Relaxed point defects in CaSiP2 (P41212)

Each is one defect in a periodic cell, named by the atoms that it adds and removes. Nearby atoms may have rearranged, and its site needn't be the most stable one. Unless it was free, the lattice is the bulk crystal's, which may come from another functional.

La in place of one Ca atom (Ca31LaP64Si32, atomic moments summing to 0.3 μB), relaxed in r2SCAN:
128
Lattice="7.1848 7.1848 0 -7.1848 7.1848 0 0 0 26.2402" pbc="T T T"
P -0.839 6.338 0.018
P -0.838 13.522 0.016
P -4.553 6.356 0.208
P 2.633 6.356 0.211
Si -0.909 4.409 1.165
Si -0.908 11.593 1.163
Si 2.697 4.417 1.309
Si 2.697 11.604 1.308
Ca -2.673 8.294 1.661
Ca 4.511 8.295 1.661
Ca 0.881 1.096 1.789
Ca 0.882 8.281 1.788
P -2.652 4.068 2.572
P 0.847 4.102 2.559
P -2.65 11.253 2.571
P 0.847 11.286 2.558
P -4.441 7.694 3.993
P -0.945 7.658 3.979
P 2.743 7.693 3.993
P 6.24 7.659 3.979
Ca -4.477 4.686 4.75
Ca 2.708 4.686 4.75
Ca -0.922 4.701 4.876
Ca -0.921 11.886 4.876
Si -6.292 8.008 5.239
Si 0.892 8.007 5.239
Si -2.686 7.999 5.387
Si 4.498 7.999 5.387
P 0.956 2.759 6.343
P 0.956 9.943 6.342
P -2.757 9.927 6.536
P 4.429 9.927 6.537
P -6.21 6.228 6.571
P 0.975 6.227 6.572
P -2.795 6.241 6.785
P 4.39 6.241 6.785
Si -0.831 2.67 7.709
Si -0.831 9.855 7.706
Si -0.839 6.297 7.861
Si -0.839 13.484 7.86
Ca -4.719 8.111 8.264
Ca 2.465 8.11 8.264
Ca 2.484 4.475 8.368
Ca 2.484 11.66 8.366
P -0.496 0.941 9.127
P -0.532 4.438 9.088
P -0.496 8.127 9.124
P -0.532 11.623 9.083
P 3.097 9.837 10.55
P -4.116 6.337 10.58
P 3.052 6.334 10.586
P -4.097 9.839 10.555
Ca -1.107 6.302 11.292
Ca 6.066 6.297 11.287
Ca -1.13 2.669 11.403
Ca -1.132 9.855 11.393
Si -4.431 4.482 11.809
Si 2.752 4.482 11.818
Si -4.419 8.098 11.958
Si 2.759 8.103 11.958
P 0.801 4.541 12.913
P 0.798 11.723 12.886
P -2.62 4.554 13.105
P -6.348 8.015 13.124
P 0.835 8.032 13.131
P -2.616 11.742 13.104
P -2.628 8.009 13.32
P 4.542 8.013 13.328
Si 0.905 2.755 14.273
Si 0.908 9.961 14.272
Si -2.722 2.766 14.419
Si -2.671 9.947 14.41
Ca -4.517 6.084 14.791
Ca 2.67 6.083 14.794
Ca -0.887 6.094 14.92
Ca -0.887 13.283 14.915
P -0.866 3.05 15.664
P 2.673 3.081 15.666
P -0.836 10.267 15.672
P 2.636 10.304 15.689
P 0.937 6.623 17.126
P -6.251 6.745 17.114
P -2.746 6.663 17.123
P 4.43 6.664 17.126
Ca -2.652 9.674 17.876
Ca 4.414 9.676 17.895
La 0.931 2.609 18.03
Ca 0.92 9.647 18.009
Si -0.911 6.358 18.391
Si 6.281 6.364 18.378
Si -4.504 6.375 18.52
Si 2.689 6.365 18.538
P -0.985 4.421 19.513
P -0.957 11.598 19.453
P -0.981 0.984 19.691
P -4.44 4.44 19.65
P 2.757 4.444 19.713
P -0.973 8.158 19.692
P 2.783 8.135 19.91
P -4.402 8.152 19.901
Si 0.823 11.693 20.83
Si 0.817 4.509 20.879
Si 0.83 0.909 20.998
Si 0.83 8.083 21.001
Ca -2.468 6.274 21.409
Ca 4.741 6.269 21.406
Ca -2.48 2.714 21.518
Ca -2.465 9.902 21.514
P 0.527 2.749 22.229
P 0.479 6.268 22.247
P 0.539 9.941 22.208
P 0.501 13.428 22.217
P -3.099 4.539 23.674
P 4.084 4.54 23.673
P -3.067 8.035 23.71
P 4.127 8.033 23.711
Ca -6.08 8.071 24.41
Ca 1.11 8.079 24.412
Ca 1.123 4.523 24.525
Ca 1.123 11.707 24.515
Si -2.758 9.895 24.93
Si 4.429 9.894 24.931
Si -2.764 6.268 25.086
Si 4.421 6.267 25.086
P -0.802 2.65 26.012
P -0.802 9.836 26.007
P 2.614 2.636 26.22
P 2.614 9.823 26.218

La in place of one Ca atom (Ca63LaP128Si64, charge +1), relaxed in r2SCAN:
256
Lattice="14.3696 0 0 0 14.3696 0 0 0 26.2402" pbc="T T T"
P 2.626 2.629 0.001
P 9.813 2.627 0.001
P 6.344 6.343 0.003
P 13.528 6.345 0.006
P 2.627 9.815 0
P 9.813 9.813 0.001
P 6.343 13.528 0.002
P 13.528 13.528 0.004
P 2.643 6.369 0.221
P 9.828 6.369 0.222
P 2.643 13.553 0.219
P 9.828 13.553 0.222
Si 6.271 4.417 1.164
Si 13.457 4.418 1.167
Si 6.271 11.602 1.164
Si 13.457 11.602 1.167
Si 2.702 4.424 1.314
Si 9.888 4.423 1.313
Si 2.702 11.609 1.313
Si 9.888 11.608 1.314
Ca 4.516 1.117 1.692
Ca 11.702 1.117 1.694
Ca 4.516 8.303 1.692
Ca 11.701 8.303 1.694
Ca 0.885 1.111 1.823
Ca 8.069 1.108 1.818
Ca 0.885 8.297 1.823
Ca 8.069 8.295 1.818
P 8.033 4.113 2.548
P 8.033 11.299 2.549
P 0.849 4.114 2.551
P 4.534 4.075 2.575
P 11.72 4.075 2.576
P 0.849 11.3 2.551
P 4.534 11.261 2.575
P 11.72 11.261 2.576
P 2.742 0.518 4.014
P 6.239 0.481 3.989
P 9.927 0.518 4.014
P 13.425 0.481 3.99
P 2.742 7.701 4.014
P 6.239 7.666 3.989
P 9.927 7.701 4.014
P 13.425 7.665 3.99
Ca 2.707 4.694 4.755
Ca 9.892 4.695 4.755
Ca 2.708 11.88 4.756
Ca 9.892 11.881 4.755
Ca 6.258 4.706 4.872
Ca 13.444 4.705 4.874
Ca 6.258 11.891 4.872
Ca 13.444 11.891 4.873
Si 0.888 0.828 5.253
Si 8.073 0.828 5.251
Si 0.888 8.012 5.252
Si 8.073 8.013 5.251
Si 4.503 0.822 5.4
Si 11.687 0.822 5.4
Si 4.502 8.007 5.4
Si 11.687 8.006 5.4
P 0.947 2.772 6.345
P 8.132 2.773 6.342
P 0.947 9.956 6.344
P 8.131 9.957 6.342
P 4.43 2.747 6.561
P 11.615 2.748 6.562
P 0.963 6.216 6.564
P 8.147 6.217 6.562
P 4.429 9.932 6.561
P 11.614 9.932 6.561
P 0.963 13.401 6.564
P 8.147 13.401 6.562
P 4.402 6.235 6.782
P 11.588 6.235 6.782
P 4.403 13.42 6.781
P 11.588 13.42 6.781
Si 6.356 2.676 7.718
Si 13.54 2.674 7.721
Si 6.356 9.861 7.719
Si 13.54 9.86 7.719
Si 6.348 6.293 7.869
Si 13.533 6.292 7.871
Si 6.348 13.476 7.869
Si 13.533 13.476 7.87
Ca 2.476 0.922 8.25
Ca 9.659 0.922 8.249
Ca 9.658 8.107 8.249
Ca 2.474 8.106 8.251
Ca 2.485 4.473 8.366
Ca 9.669 4.473 8.364
Ca 2.485 11.657 8.366
Ca 9.668 11.658 8.365
P 6.697 0.939 9.13
P 13.884 0.939 9.133
P 6.658 4.437 9.103
P 13.845 4.436 9.106
P 6.696 8.125 9.132
P 13.882 8.125 9.132
P 6.658 11.62 9.105
P 13.844 11.62 9.106
P 10.293 2.651 10.546
P 3.103 9.834 10.549
P 10.289 9.835 10.549
P 3.099 2.65 10.553
P 3.052 6.332 10.581
P 10.254 6.337 10.574
P 3.06 13.521 10.576
P 10.249 13.52 10.575
Ca 6.069 6.299 11.294
Ca 13.257 6.296 11.293
Ca 6.074 13.48 11.296
Ca 13.255 13.48 11.292
Ca 6.067 2.668 11.41
Ca 13.246 2.667 11.421
Ca 6.063 9.852 11.425
Ca 13.248 9.851 11.425
Si 2.755 4.478 11.818
Si 9.942 4.483 11.807
Si 2.754 11.665 11.811
Si 9.938 11.666 11.811
Si 2.765 0.913 11.959
Si 9.948 0.914 11.955
Si 2.762 8.1 11.958
Si 9.947 8.099 11.957
P 0.815 4.536 12.925
P 7.995 4.543 12.893
P 0.809 11.726 12.902
P 7.993 11.724 12.901
P 0.842 0.839 13.13
P 8.023 0.841 13.116
P 4.559 4.561 13.118
P 11.741 4.56 13.119
P 0.837 8.028 13.121
P 8.022 8.027 13.12
P 4.552 11.743 13.12
P 11.739 11.744 13.118
P 4.545 0.81 13.331
P 11.723 0.814 13.337
P 4.537 8.003 13.338
P 11.724 8.003 13.336
Si 0.915 2.757 14.288
Si 8.099 2.769 14.267
Si 0.909 9.954 14.281
Si 8.094 9.952 14.282
Si 4.514 2.755 14.407
Si 11.642 2.759 14.416
Si 4.478 9.947 14.431
Si 11.664 9.947 14.43
Ca 2.668 6.091 14.795
Ca 9.846 6.078 14.796
Ca 2.664 13.257 14.8
Ca 9.844 13.254 14.8
Ca 6.3 6.093 14.912
Ca 13.483 6.105 14.908
Ca 6.301 13.259 14.918
Ca 13.482 13.266 14.911
P 2.688 3.087 15.682
P 6.349 3.079 15.659
P 9.824 3.116 15.689
P 13.496 3.058 15.661
P 2.644 10.294 15.697
P 6.332 10.253 15.67
P 9.832 10.295 15.694
P 13.519 10.257 15.669
P 0.94 6.635 17.115
P 4.436 6.66 17.132
P 8.121 6.704 17.101
P 11.622 6.661 17.128
P 0.94 13.944 17.111
P 4.441 13.86 17.133
P 8.123 13.888 17.105
P 11.619 13.859 17.129
Ca 4.558 2.481 17.865
Ca 11.593 2.481 17.883
Ca 4.475 9.678 17.878
Ca 11.659 9.678 17.876
Ca 8.106 2.475 17.992
La 0.939 2.595 17.997
Ca 0.92 9.649 17.985
Ca 8.108 9.665 17.99
Si 6.292 6.357 18.369
Si 13.466 6.361 18.372
Si 6.294 13.536 18.372
Si 13.471 13.547 18.364
Si 2.685 6.365 18.525
Si 9.857 6.365 18.512
Si 9.859 13.542 18.515
Si 2.682 13.556 18.517
P 6.235 4.412 19.463
P 13.397 4.422 19.493
P 6.234 11.595 19.466
P 13.424 11.607 19.454
P 6.223 0.961 19.687
P 13.399 0.978 19.679
P 2.749 4.444 19.713
P 9.93 4.435 19.67
P 6.217 8.152 19.682
P 13.403 8.151 19.681
P 2.744 11.637 19.677
P 9.937 11.62 19.681
P 9.958 0.946 19.898
P 2.768 0.968 19.898
P 2.771 8.13 19.904
P 9.964 8.134 19.896
Si 8.01 4.507 20.843
Si 0.821 11.697 20.841
Si 8.011 11.691 20.842
Si 0.814 4.522 20.886
Si 0.825 0.897 21.012
Si 8.019 0.889 20.998
Si 0.827 8.084 20.996
Si 8.018 8.077 20.988
Ca 4.734 6.267 21.393
Ca 11.861 6.271 21.388
Ca 4.723 13.45 21.385
Ca 11.875 13.451 21.378
Ca 4.718 2.71 21.505
Ca 11.858 2.709 21.505
Ca 4.702 9.897 21.496
Ca 11.877 9.9 21.492
P 0.502 2.748 22.246
P 7.719 2.747 22.229
P 0.515 9.938 22.229
P 7.711 9.929 22.227
P 7.682 6.244 22.253
P 0.458 6.26 22.268
P 0.467 13.433 22.253
P 7.675 13.426 22.257
P 4.11 0.849 23.696
P 11.302 0.848 23.699
P 4.072 4.537 23.67
P 11.261 4.537 23.674
P 4.111 8.035 23.695
P 11.301 8.036 23.698
P 4.072 11.721 23.667
P 11.263 11.721 23.669
Ca 8.289 0.882 24.447
Ca 8.29 8.069 24.444
Ca 1.099 0.881 24.458
Ca 1.102 8.074 24.454
Ca 1.112 4.523 24.57
Ca 8.299 4.518 24.564
Ca 1.11 11.705 24.561
Ca 8.299 11.701 24.563
Si 4.425 2.704 24.932
Si 11.611 2.704 24.934
Si 4.426 9.889 24.932
Si 11.611 9.89 24.933
Si 4.418 6.273 25.083
Si 11.603 6.274 25.085
Si 4.418 13.456 25.081
Si 11.603 13.455 25.084
P 6.37 2.646 26.021
P 13.555 2.647 26.024
P 6.37 9.831 26.021
P 13.556 9.832 26.023

One Si vacancy (Ca32P64Si31), relaxed in r2SCAN:
127
Lattice="7.1848 7.1848 0 -7.1848 7.1848 0 0 0 26.2402" pbc="T T T"
P 2.604 9.854 0.012
P -0.794 13.565 0.004
P -4.567 6.407 0.187
P 2.654 6.401 0.201
Si -0.911 4.444 1.159
Si -0.898 11.631 1.174
Si 2.699 4.446 1.289
Si 2.691 11.661 1.315
Ca -2.682 8.321 1.685
Ca 4.511 8.353 1.695
Ca 0.878 1.137 1.758
Ca 0.881 8.299 1.816
P 0.853 4.133 2.542
P -2.656 4.121 2.572
P -2.655 11.283 2.561
P 0.852 11.32 2.569
P -4.449 7.722 3.998
P -0.95 7.682 3.981
P 2.74 7.718 4.006
P 6.239 7.687 3.973
Ca -4.477 4.719 4.762
Ca 2.705 4.714 4.752
Ca -0.926 4.724 4.873
Ca -0.929 11.914 4.874
Si -6.301 8.032 5.242
Si 0.885 8.032 5.248
Si -2.69 8.022 5.393
Si 4.503 8.025 5.394
P 0.944 2.792 6.343
P 0.943 9.978 6.343
P -2.758 2.766 6.56
P -6.225 6.233 6.558
P 0.961 6.231 6.56
P -2.76 9.95 6.557
P -2.785 6.247 6.778
P 4.402 6.249 6.775
Si -0.831 2.691 7.727
Si -0.833 9.877 7.724
Si -0.838 6.307 7.874
Si -0.838 13.491 7.874
Ca -4.718 8.117 8.251
Ca 2.467 8.118 8.25
Ca 2.479 4.483 8.371
Ca 2.473 11.67 8.373
P -0.489 0.953 9.142
P -0.524 4.452 9.117
P -0.491 8.14 9.14
P -0.53 11.636 9.116
P 3.112 9.839 10.545
P -4.115 6.343 10.569
P 3.054 6.334 10.57
P -4.097 9.838 10.556
Ca -1.112 6.307 11.321
Ca 6.053 6.306 11.32
Ca -1.117 2.675 11.448
Ca -1.146 9.859 11.444
Si -4.431 4.488 11.809
Si 2.74 4.486 11.823
Si -4.432 8.095 11.968
Si 2.759 8.099 11.955
P 0.803 4.533 12.937
P 0.801 11.739 12.89
P 0.829 0.841 13.143
P -2.633 4.566 13.126
P 4.534 4.561 13.143
P 0.826 8.019 13.108
P -2.66 7.998 13.35
P 4.532 7.996 13.339
Si 0.903 2.76 14.332
Si 0.898 9.953 14.251
Si -2.685 2.76 14.437
Si -2.751 9.942 14.449
Ca -4.54 6.084 14.83
Ca 2.665 6.056 14.828
Ca -0.905 6.05 14.929
Ca -0.884 13.283 14.94
P -0.862 10.267 15.639
P -0.849 3.038 15.729
P 2.638 10.297 15.661
P 2.617 3.078 15.768
P 0.915 6.647 17.088
P -6.279 6.687 17.198
P -2.762 6.678 17.155
P 4.484 6.731 17.175
Ca -2.661 9.618 17.789
Ca 4.432 9.665 17.822
Ca 0.903 9.596 17.888
Si -0.901 6.292 18.372
Ca 0.899 2.185 18.5
Si -4.494 6.222 18.541
Si 2.674 6.306 18.462
Si -0.923 13.417 18.469
P -0.968 11.398 19.373
P -0.93 4.361 19.512
P 2.798 11.406 19.533
P 2.738 4.355 19.63
P -0.996 8.118 19.664
P 2.769 8.189 19.736
P 6.297 7.582 20.256
P -4.536 7.659 20.272
Si 0.866 11.648 20.601
Si 0.855 4.502 20.89
Si 0.856 8.224 20.933
P -6.299 6.766 21.303
Ca -2.188 2.641 21.54
Ca -2.247 6.208 21.456
Ca 3.899 6.281 21.498
Ca -2.583 9.896 21.464
P 0.769 6.368 22.186
P 0.518 10.055 22.192
P 0.617 2.881 22.281
P -3.185 4.565 23.647
P 4.313 4.56 23.691
P -3.022 8.049 23.686
P 4.179 8.074 23.729
Ca -6.07 8.188 24.208
Ca 1.12 8.137 24.414
Ca 1.105 4.577 24.513
Ca 1.062 11.71 24.581
Si -2.729 9.891 24.947
Si 4.399 9.944 24.946
Si -2.773 6.288 25.076
Si 4.458 6.307 25.108
P -0.829 2.678 26.01
P -0.795 9.832 26.058
P 2.618 2.656 26.195
P -0.843 6.367 26.228

Sb in place of one Si atom (Ca32P64SbSi31, charge +1), relaxed in r2SCAN:
128
Lattice="7.1848 7.1848 0 -7.1848 7.1848 0 0 0 26.2402" pbc="T T T"
P 2.623 2.637 0.001
P -0.824 6.334 0.043
P 2.639 9.825 0.008
P -0.831 13.509 0.011
P -4.528 6.349 0.236
P 2.643 6.348 0.228
Si -0.899 4.404 1.195
Si -0.897 11.59 1.176
Si 2.71 4.414 1.336
Si 2.717 11.6 1.342
Ca -2.663 8.298 1.698
Ca 4.523 8.28 1.697
Ca 0.893 1.1 1.848
Ca 0.892 8.29 1.842
P -2.637 4.055 2.598
P 0.86 4.097 2.578
P -2.634 11.249 2.585
P 0.856 11.287 2.569
P -4.433 7.687 4.003
P -0.94 7.653 3.988
P 2.75 7.687 4.002
P 6.245 7.651 3.99
Ca -4.468 4.681 4.774
Ca 2.719 4.682 4.772
Ca -0.914 4.698 4.904
Ca -0.914 11.881 4.9
Si -6.286 8.006 5.248
Si 0.898 8.006 5.248
Si -2.68 7.998 5.397
Si 4.503 7.998 5.396
P 0.961 2.758 6.346
P 0.961 9.943 6.345
P -2.753 9.927 6.54
P 4.432 9.926 6.541
P -6.203 6.224 6.576
P 0.981 6.225 6.576
P -2.79 6.239 6.79
P 4.394 6.238 6.788
Si -0.827 2.667 7.71
Si -0.827 9.854 7.708
Si -0.834 6.297 7.863
Si -0.834 13.482 7.861
Ca -4.715 8.11 8.264
Ca 2.47 8.109 8.264
Ca 2.485 4.473 8.371
Ca 2.486 11.658 8.372
P -0.489 0.939 9.125
P -0.529 4.436 9.085
P -0.489 8.126 9.125
P -0.528 11.621 9.084
P -4.086 9.835 10.545
P 3.101 9.833 10.544
P -4.121 6.338 10.582
P 3.062 6.335 10.582
Ca -1.113 6.297 11.275
Ca 6.069 6.296 11.271
Ca -1.125 2.666 11.39
Ca -1.129 9.851 11.387
Si -4.429 4.478 11.801
Si 2.754 4.478 11.805
Si -4.423 8.106 11.955
Si 2.764 8.103 11.954
P 0.798 4.539 12.882
P 0.798 11.721 12.875
P 0.838 0.851 13.131
P -2.618 4.55 13.096
P 0.839 8.029 13.13
P -2.617 11.734 13.096
P -2.636 8.016 13.323
P 4.55 8.014 13.322
Si 0.906 2.78 14.272
Si 0.905 9.96 14.262
Si -2.706 2.765 14.416
Si -2.696 9.951 14.418
Ca -4.519 6.079 14.749
Ca 2.669 6.08 14.756
Ca -0.882 6.1 14.88
Ca -0.876 13.278 14.867
P -0.857 3.097 15.663
P 2.651 3.128 15.682
P -0.842 10.267 15.665
P 2.638 10.302 15.679
P 0.942 6.623 17.13
P -6.25 6.74 17.068
P -2.766 6.711 17.09
P 4.45 6.72 17.077
Ca -2.687 9.648 17.81
Ca 4.449 9.648 17.81
Ca 0.898 2.439 17.903
Ca 0.912 9.652 17.971
Si 6.291 6.398 18.333
Si -0.939 6.389 18.351
Si -4.523 6.417 18.484
Si 2.739 6.405 18.492
P -1.173 4.442 19.42
P -0.956 11.627 19.418
P -4.45 4.457 19.593
P 3.086 4.479 19.622
P -0.998 8.156 19.689
P 6.192 8.162 19.688
P 2.765 8.112 19.937
P -4.437 8.184 19.898
Sb 0.88 4.491 20.831
Si 0.829 11.704 20.807
Si 0.804 0.849 20.992
Si 0.801 8.097 20.992
Ca -2.608 6.285 21.392
Ca 4.809 6.283 21.44
Ca -2.617 2.702 21.501
Ca -2.401 9.896 21.533
P 0.584 9.955 22.202
P 0.357 2.606 22.335
P 0.548 13.401 22.255
P 0.315 6.357 22.357
P -3.069 4.533 23.687
P 4.053 4.533 23.664
P -3.048 8.033 23.721
P 4.129 8.03 23.723
Ca -6.041 8.012 24.521
Ca 1.15 8.099 24.507
Ca 1.095 4.515 24.601
Ca 1.145 11.694 24.572
Si -2.758 9.897 24.944
Si 4.449 9.887 24.954
Si -2.744 6.265 25.106
Si 4.419 6.257 25.095
P -0.788 2.641 26.04
P -0.796 9.839 26.009

Sb in place of one Si atom (Ca32P64SbSi31, charge -1), loosely relaxed in r2SCAN:
128
Lattice="7.1848 7.1848 0 -7.1848 7.1848 0 0 0 26.2402" pbc="T T T"
P 2.558 2.66 0
P 6.293 6.318 -0.001
P 2.596 9.84 0.034
P -0.904 6.349 0.087
P -4.586 6.352 0.243
P 2.595 6.355 0.226
Si -0.966 4.418 1.215
Si -0.953 11.588 1.16
Si 2.654 4.428 1.331
Si 2.67 11.616 1.354
Ca -2.713 8.312 1.657
Ca 4.477 8.271 1.665
Ca 0.853 1.104 1.803
Ca 0.842 8.286 1.794
P -2.695 4.047 2.631
P 0.809 4.112 2.591
P -2.685 11.261 2.588
P 0.798 11.286 2.569
P -4.462 7.693 3.998
P -0.971 7.66 3.982
P 2.72 7.689 3.998
P 6.217 7.656 3.982
Ca -4.512 4.69 4.757
Ca 2.681 4.689 4.752
Ca -0.949 4.704 4.89
Ca -0.95 11.886 4.879
Si -6.314 8.01 5.24
Si 0.869 8.008 5.239
Si -2.707 8.001 5.391
Si 4.477 8.002 5.388
P 0.941 2.761 6.341
P 0.939 9.946 6.339
P -2.774 9.929 6.541
P 4.409 9.928 6.543
P -6.229 6.229 6.57
P 0.957 6.23 6.571
P -2.813 6.244 6.789
P 4.373 6.242 6.784
Si -0.844 2.67 7.705
Si -0.844 9.858 7.707
Si -0.854 6.301 7.861
Si -0.855 13.485 7.859
Ca -4.731 8.113 8.266
Ca 2.455 8.112 8.263
Ca 2.471 4.48 8.37
Ca 2.469 11.664 8.371
P -0.501 0.943 9.121
P -0.539 4.438 9.078
P -0.5 8.13 9.121
P -0.54 11.626 9.081
P -4.058 9.84 10.527
P 3.114 9.841 10.527
P -4.096 6.337 10.566
P 3.092 6.344 10.562
Ca -1.086 6.304 11.3
Ca 6.107 6.309 11.3
Ca -1.108 2.67 11.402
Ca -1.095 9.856 11.405
Si -4.402 4.482 11.799
Si 2.785 4.487 11.792
Si -4.393 8.105 11.943
Si 2.789 8.108 11.944
P 0.828 4.541 12.856
P 0.834 11.724 12.88
P -2.59 4.549 13.089
P -6.327 8.028 13.092
P 0.868 8.035 13.114
P -2.58 11.746 13.073
P -2.598 8.015 13.3
P 4.578 8.024 13.302
Si 0.943 2.771 14.238
Si 0.948 9.959 14.269
Si -2.667 2.767 14.425
Si -2.661 9.959 14.395
Ca -4.472 6.077 14.79
Ca 2.716 6.077 14.793
Ca -0.836 6.083 14.911
Ca -0.842 13.288 14.915
P -0.799 3.082 15.646
P 2.681 3.106 15.635
P -0.806 10.274 15.651
P 2.68 10.297 15.686
P -2.686 6.554 17.115
P -6.181 6.69 17.087
P 0.983 6.711 17.063
P 4.52 6.84 17.053
Ca -2.62 9.492 17.768
Ca 4.555 9.738 17.879
Ca 0.992 2.483 17.997
Ca 0.981 9.611 18.057
Si 6.33 6.358 18.328
Si -0.819 6.309 18.378
Si 2.78 6.304 18.405
Si -4.454 6.339 18.509
P 3.06 4.244 19.137
P -0.889 11.593 19.429
P -0.865 4.404 19.506
P -4.362 4.398 19.639
P -0.947 8.108 19.671
P 6.232 8.127 19.674
P -4.396 8.106 19.923
P 2.743 7.933 20.01
Si 0.89 11.686 20.799
Si 0.825 0.849 21.014
Sb 1.213 4.593 21.021
Si 0.754 8.026 21.12
Ca 4.818 6.213 21.353
Ca -2.539 6.253 21.38
Ca -2.406 9.858 21.441
Ca -2.529 2.67 21.479
P 0.553 9.97 22.2
P 0.557 13.381 22.237
P 0.357 2.559 22.349
P 0.051 6.538 22.595
P 3.986 4.53 23.635
P -3.1 4.524 23.7
P -3.224 8.038 23.728
P 4.101 8.031 23.725
Ca 0.977 4.549 24.538
Ca -6.136 8.024 24.478
Ca 1.136 8.152 24.488
Ca 1.114 11.698 24.527
Si -2.84 9.893 24.918
Si 4.402 9.884 24.963
Si 4.358 6.249 25.072
Si -2.805 6.281 25.097
P -0.865 9.843 25.992
P -0.846 2.652 26.074

Sb in place of one Si atom (Ca32P64SbSi31, atomic moments summing to 0.5 μB), relaxed in r2SCAN:
128
Lattice="7.1848 7.1848 0 -7.1848 7.1848 0 0 0 26.2402" pbc="T T T"
P 2.602 2.647 -0.002
P 2.629 9.832 0.018
P -0.853 13.507 0
P -0.849 6.343 0.065
P 2.63 6.349 0.226
P -4.542 6.351 0.241
Si -0.922 4.41 1.203
Si -0.915 11.591 1.165
Si 2.695 4.419 1.332
Si 2.707 11.607 1.346
Ca -2.674 8.307 1.676
Ca 4.512 8.276 1.68
Ca 0.885 1.1 1.825
Ca 0.881 8.29 1.819
P -2.654 4.052 2.614
P 0.847 4.102 2.582
P -2.647 11.254 2.585
P 0.838 11.288 2.565
P -4.437 7.689 4.001
P -0.944 7.655 3.986
P 2.746 7.686 4
P 6.243 7.653 3.987
Ca -4.478 4.682 4.766
Ca 2.712 4.682 4.763
Ca -0.919 4.699 4.897
Ca -0.919 11.882 4.889
Si -6.289 8.006 5.246
Si 0.895 8.005 5.245
Si -2.683 7.998 5.395
Si 4.501 7.998 5.393
P 0.96 2.757 6.347
P 0.959 9.943 6.345
P -2.753 9.926 6.541
P 4.431 9.925 6.542
P -6.206 6.226 6.575
P 0.979 6.226 6.576
P -2.792 6.24 6.79
P 4.394 6.239 6.787
Si -0.828 2.669 7.711
Si -0.827 9.854 7.71
Si -0.835 6.297 7.863
Si -0.835 13.483 7.862
Ca -4.715 8.11 8.267
Ca 2.47 8.11 8.265
Ca 2.486 4.476 8.372
Ca 2.485 11.661 8.373
P -0.489 0.94 9.126
P -0.528 4.437 9.086
P -0.489 8.126 9.126
P -0.528 11.623 9.085
P -4.082 9.839 10.541
P 3.102 9.839 10.539
P -4.117 6.341 10.58
P 3.068 6.341 10.578
Ca -1.109 6.301 11.293
Ca 6.078 6.304 11.289
Ca -1.124 2.669 11.4
Ca -1.123 9.852 11.398
Si -4.424 4.481 11.804
Si 2.759 4.483 11.803
Si -4.417 8.108 11.956
Si 2.767 8.109 11.953
P 0.803 4.542 12.875
P 0.805 11.724 12.875
P 0.84 0.851 13.121
P -2.613 4.551 13.096
P 0.842 8.035 13.124
P -2.609 11.741 13.087
P -2.629 8.019 13.321
P 4.554 8.022 13.316
Si 0.914 2.781 14.266
Si 0.917 9.964 14.267
Si -2.695 2.77 14.425
Si -2.691 9.959 14.414
Ca -4.508 6.077 14.776
Ca 2.682 6.081 14.776
Ca -0.876 6.096 14.901
Ca -0.869 13.287 14.891
P -0.839 3.094 15.663
P 2.657 3.125 15.671
P -0.834 10.279 15.657
P 2.65 10.303 15.685
P -6.225 6.738 17.08
P -2.742 6.666 17.106
P 0.949 6.694 17.089
P 4.481 6.786 17.059
Ca -2.663 9.598 17.802
Ca 4.483 9.693 17.858
Ca 0.934 2.484 17.972
Ca 0.929 9.654 18.005
Si 6.304 6.382 18.333
Si -0.891 6.358 18.358
Si 2.745 6.38 18.439
Si -4.502 6.4 18.505
P -1.024 4.419 19.439
P 3.055 4.388 19.378
P -0.92 11.611 19.422
P -4.407 4.449 19.621
P -0.979 8.136 19.68
P 6.202 8.146 19.686
P -4.433 8.161 19.931
P 2.745 8.053 19.953
Si 0.858 11.701 20.801
Si 0.794 0.843 21.021
Sb 1 4.521 20.953
Si 0.781 8.083 21.044
Ca 4.786 6.242 21.372
Ca -2.579 6.272 21.376
Ca -2.593 2.684 21.487
Ca -2.397 9.891 21.485
P 0.579 9.969 22.203
P 0.524 13.382 22.25
P 0.306 2.545 22.378
P 0.19 6.47 22.472
P 4.017 4.532 23.642
P -3.067 4.532 23.691
P -3.111 8.035 23.722
P 4.11 8.028 23.722
Ca -6.068 8.008 24.501
Ca 1.148 8.125 24.5
Ca 1.144 11.697 24.547
Ca 1.043 4.526 24.571
Si -2.789 9.899 24.927
Si 4.436 9.884 24.954
Si -2.76 6.273 25.103
Si 4.396 6.252 25.078
P -0.82 9.845 25.995
P -0.806 2.643 26.058
